Relaxed point defects in Ti3GaC2 (P63/mmc)

Each is one defect in a periodic cell, named by the atoms that it adds and removes. Nearby atoms may have rearranged, and its site needn't be the most stable one. Unless it was free, the lattice is the bulk crystal's, which may come from another functional.

Rh in place of one Ga atom (C36Ga17RhTi54, net moment 0.9 μB), relaxed in r2SCAN:
108
Lattice="-9.2351 0 0 4.6176 -7.9978 0 0 0 18.2496" pbc="T T T"
Ti -6.155 -5.329 0.001
Ti -3.08 -5.329 0.001
Ti -7.692 -2.666 0.001
Ti -4.618 -2.666 0.016
Ti -1.543 -2.666 0.001
Ti -6.155 -0.003 0.001
Ti -3.08 -0.003 0.001
C -3.078 -7.109 1.28
C 0 -7.111 1.296
C 3.078 -7.109 1.28
C -4.618 -4.442 1.308
C -1.541 -4.442 1.296
C 1.541 -4.442 1.296
C -6.155 -1.778 1.308
C -3.08 -1.778 1.308
C 0 -1.778 1.28
Ti -4.618 -6.239 2.36
Ti -1.541 -6.222 2.355
Ti 1.541 -6.222 2.355
Ti -6.165 -3.56 2.384
Ti -3.07 -3.56 2.384
Ti 0 -3.553 2.355
Ti -7.712 -0.879 2.36
Ti -4.618 -0.879 2.384
Ti -1.523 -0.879 2.36
Ga -1.66 -7.958 4.562
Ga 1.66 -7.958 4.562
Ga -3.104 -5.456 4.562
Ga 3.104 -5.456 4.562
Ga 0 -5.332 4.562
Ga -4.618 -2.666 4.562
Ga -1.444 -2.581 4.562
Ga 1.444 -2.581 4.562
Rh 0 0 4.562
Ti -6.165 -3.56 6.74
Ti -3.07 -3.56 6.74
Ti -4.618 -0.879 6.74
Ti -4.618 -6.239 6.765
Ti -1.541 -6.222 6.77
Ti 1.541 -6.222 6.77
Ti 0 -3.553 6.77
Ti -7.712 -0.879 6.765
Ti -1.523 -0.879 6.765
C -3.078 -7.109 7.845
C 0 -7.111 7.829
C 3.078 -7.109 7.845
C -4.618 -4.442 7.817
C -1.541 -4.442 7.829
C 1.541 -4.442 7.829
C -6.155 -1.778 7.817
C -3.08 -1.778 7.817
C 0 -1.778 7.845
Ti -6.155 -5.329 9.124
Ti -3.08 -5.329 9.124
Ti 0 -5.332 9.128
Ti -7.692 -2.666 9.124
Ti -4.618 -2.666 9.109
Ti -1.543 -2.666 9.124
Ti -6.155 -0.003 9.124
Ti -3.08 -0.003 9.124
Ti 0 0 9.135
C -4.618 -6.219 10.42
C -1.54 -6.221 10.418
C 1.54 -6.221 10.418
C -6.156 -3.554 10.414
C -3.079 -3.554 10.414
C 0 -3.554 10.418
C -7.695 -0.889 10.42
C -4.618 -0.89 10.414
C -1.54 -0.889 10.42
Ti -3.077 -7.109 11.49
Ti 0 -7.109 11.487
Ti 3.077 -7.109 11.49
Ti -4.618 -4.441 11.486
Ti -1.539 -4.443 11.487
Ti 1.539 -4.443 11.487
Ti -6.155 -1.778 11.486
Ti -3.08 -1.778 11.486
Ti 0 -1.778 11.49
Ga -6.155 -5.326 13.687
Ga -3.08 -5.326 13.687
Ga 0 -5.332 13.687
Ga -7.69 -2.667 13.687
Ga -4.618 -2.666 13.687
Ga -1.545 -2.667 13.687
Ga -6.153 -0.005 13.687
Ga -3.082 -0.005 13.687
Ga 0 0 13.687
Ti -3.077 -7.109 15.884
Ti 0 -7.109 15.888
Ti 3.077 -7.109 15.884
Ti -4.618 -4.441 15.889
Ti -1.539 -4.443 15.888
Ti 1.539 -4.443 15.888
Ti -6.155 -1.778 15.889
Ti -3.08 -1.778 15.889
Ti 0 -1.778 15.884
C -4.618 -6.219 16.954
C -1.54 -6.221 16.956
C 1.54 -6.221 16.956
C -6.156 -3.554 16.96
C -3.079 -3.554 16.96
C 0 -3.554 16.956
C -7.695 -0.889 16.954
C -4.618 -0.89 16.96
C -1.54 -0.889 16.954
Ti 0 -5.332 18.247
Ti 0 0 18.239
